Relaxed structures from a DFT study of H at the Σ7 (321)[-111] symmetric tilt grain boundary in fcc Cu

They can include metastable forms and reference structures, such as a clean host or a free molecule. Learned potentials proposed many of the starting structures, and made any amorphous part.

A bicrystal and its third vector (Cu200H), relaxed in r2SCAN:
201
Lattice="8.2576 -3.8621 0.0006 8.2576 7.7243 -0.0035 -0.0023 -0.0085 24.4723" pbc="T T T"
Cu 5.231 -0.889 0.668
Cu 11.423 -0.892 0.666
Cu 9.359 2.971 0.665
Cu 15.553 2.972 0.666
Cu 7.422 4.428 1.05
Cu 13.617 4.428 1.05
Cu 3.293 0.565 1.056
Cu 9.486 0.565 1.052
Cu 9.487 -2.146 1.675
Cu 7.422 1.716 1.673
Cu 13.616 1.717 1.674
Cu 11.553 5.579 1.673
Cu 7.426 -0.76 1.848
Cu 5.361 3.102 1.848
Cu 11.555 3.102 1.847
Cu 9.491 6.965 1.848
Cu 7.426 -3.17 2.514
Cu 5.361 0.693 2.513
Cu 11.554 0.692 2.509
Cu 9.49 4.555 2.508
Cu 5.382 -1.772 3.02
Cu 3.317 2.089 3.022
Cu 9.51 2.089 3.017
Cu 7.446 5.952 3.016
Cu 3.283 -0.404 3.433
Cu 9.476 -0.405 3.429
Cu 7.41 3.458 3.426
Cu 13.604 3.458 3.428
Cu 1.232 0.928 3.965
Cu 7.425 0.928 3.96
Cu 5.359 4.79 3.96
Cu 11.552 4.79 3.96
Cu 7.434 -1.524 4.394
Cu 5.368 2.337 4.396
Cu 11.562 2.337 4.393
Cu 9.498 6.201 4.394
Cu 5.353 -0.136 4.908
Cu 11.546 -0.137 4.905
Cu 9.481 3.725 4.903
Cu 15.676 3.726 4.905
Cu 3.296 1.235 5.393
Cu 9.489 1.235 5.386
Cu 7.425 5.097 5.383
Cu 13.618 5.098 5.383
Cu 3.293 -1.25 5.836
Cu 9.486 -1.25 5.834
Cu 7.42 2.612 5.83
Cu 13.615 2.612 5.83
Cu 1.233 0.115 6.337
Cu 7.425 0.116 6.332
Cu 5.36 3.977 6.332
Cu 11.553 3.979 6.33
Cu 7.419 -2.353 6.821
Cu 5.353 1.507 6.829
Cu 11.547 1.508 6.819
Cu 9.485 5.373 6.821
Cu 5.358 -0.96 7.29
Cu 3.295 2.903 7.291
Cu 9.488 2.903 7.283
Cu 7.423 6.762 7.284
Cu 3.298 0.395 7.783
Cu 9.49 0.396 7.775
Cu 7.425 4.262 7.768
Cu 13.617 4.26 7.767
Cu 9.482 -2.094 8.211
Cu 7.419 1.773 8.206
Cu 13.609 1.77 8.208
Cu 11.547 5.634 8.212
Cu 7.423 -0.718 8.731
Cu 5.364 3.142 8.737
Cu 11.554 3.142 8.729
Cu 9.489 7.005 8.74
Cu 7.396 -3.168 9.265
Cu 5.339 0.702 9.284
Cu 11.531 0.703 9.277
Cu 9.46 4.563 9.264
Cu 5.369 -1.768 9.635
Cu 3.316 2.094 9.635
Cu 9.503 2.096 9.628
Cu 7.438 5.96 9.634
Cu 9.484 -0.479 10.145
Cu 7.421 3.377 10.141
Cu 13.602 3.374 10.139
Cu 3.28 -0.497 10.17
Cu 5.353 4.797 10.547
Cu 11.516 4.781 10.545
Cu 1.221 0.911 10.555
Cu 7.416 0.945 10.55
Cu 7.445 -1.484 11.343
Cu 5.483 2.4 11.419
Cu 11.67 2.4 11.427
Cu 9.575 6.247 11.424
Cu 5.315 -0.2 11.713
Cu 11.536 -0.177 11.696
Cu 15.572 3.638 11.726
Cu 9.429 3.673 11.702
H 9.067 -1.659 11.773
Cu 3.369 1.229 11.84
Cu 9.538 1.244 11.831
Cu 7.444 5.074 11.829
Cu 13.594 5.081 11.826
Cu 0.946 0.853 12.92
Cu 7.146 0.899 12.903
Cu 11.275 4.732 12.904
Cu 5.101 4.752 12.906
Cu 2.897 -0.582 13.28
Cu 9.082 -0.564 13.296
Cu 7.031 3.296 13.308
Cu 13.222 3.29 13.306
Cu 4.959 -1.734 13.921
Cu 2.898 2.128 13.925
Cu 9.088 2.124 13.918
Cu 7.033 5.992 13.917
Cu 7.011 -3.127 14.124
Cu 4.954 0.741 14.094
Cu 11.153 0.742 14.079
Cu 9.089 4.598 14.096
Cu 4.958 3.157 14.748
Cu 7.017 -0.704 14.752
Cu 11.151 3.152 14.754
Cu 9.09 7.014 14.752
Cu 9.063 -2.106 15.264
Cu 7 1.759 15.262
Cu 13.195 1.757 15.261
Cu 11.131 5.618 15.255
Cu 2.906 0.387 15.672
Cu 9.101 0.385 15.666
Cu 7.036 4.253 15.676
Cu 13.225 4.251 15.681
Cu 4.958 -0.943 16.207
Cu 11.152 -0.943 16.205
Cu 9.087 2.918 16.204
Cu 15.281 2.916 16.208
Cu 7.012 -2.351 16.646
Cu 4.947 1.509 16.638
Cu 11.142 1.509 16.637
Cu 9.08 5.372 16.637
Cu 7.029 0.122 17.149
Cu 4.964 3.983 17.147
Cu 11.157 3.983 17.149
Cu 0.835 0.121 17.154
Cu 2.893 -1.251 17.63
Cu 9.086 -1.25 17.631
Cu 7.021 2.611 17.629
Cu 13.215 2.611 17.631
Cu 2.896 1.234 18.076
Cu 9.09 1.234 18.073
Cu 7.026 5.096 18.077
Cu 13.218 5.097 18.078
Cu 4.957 -0.13 18.579
Cu 11.151 -0.131 18.577
Cu 9.085 3.731 18.576
Cu 15.278 3.732 18.578
Cu 7.029 -1.524 19.066
Cu 4.964 2.338 19.063
Cu 11.158 2.337 19.065
Cu 9.093 6.2 19.065
Cu 9.089 -2.919 19.53
Cu 7.025 0.944 19.529
Cu 13.218 0.943 19.53
Cu 11.152 4.806 19.528
Cu 2.893 -0.412 20.02
Cu 9.087 -0.412 20.02
Cu 7.022 3.45 20.02
Cu 13.215 3.45 20.02
Cu 4.966 -1.786 20.457
Cu 2.901 2.076 20.454
Cu 9.095 2.075 20.452
Cu 7.031 5.938 20.452
Cu 7.022 -3.156 20.984
Cu 4.958 0.706 20.982
Cu 11.151 0.706 20.98
Cu 9.086 4.568 20.979
Cu 7.048 -0.72 21.519
Cu 4.983 3.142 21.519
Cu 11.176 3.142 21.519
Cu 9.113 7.004 21.519
Cu 9.077 -2.113 21.871
Cu 7.012 1.749 21.87
Cu 13.206 1.75 21.87
Cu 11.142 5.612 21.869
Cu 2.903 0.48 22.399
Cu 9.097 0.48 22.399
Cu 7.032 4.343 22.398
Cu 13.225 4.343 22.4
Cu 4.973 -0.937 22.792
Cu 11.165 -0.939 22.79
Cu 9.1 2.924 22.788
Cu 15.295 2.924 22.79
Cu 6.921 -2.404 23.665
Cu 4.855 1.458 23.67
Cu 11.05 1.458 23.665
Cu 8.987 5.32 23.664
Cu 7.078 0.175 23.947
Cu 5.012 4.036 23.947
Cu 11.207 4.036 23.947
Cu 0.885 0.174 23.951
Cu 2.872 -1.247 24.066
Cu 9.062 -1.248 24.065
Cu 6.998 2.615 24.063
Cu 13.193 2.614 24.064
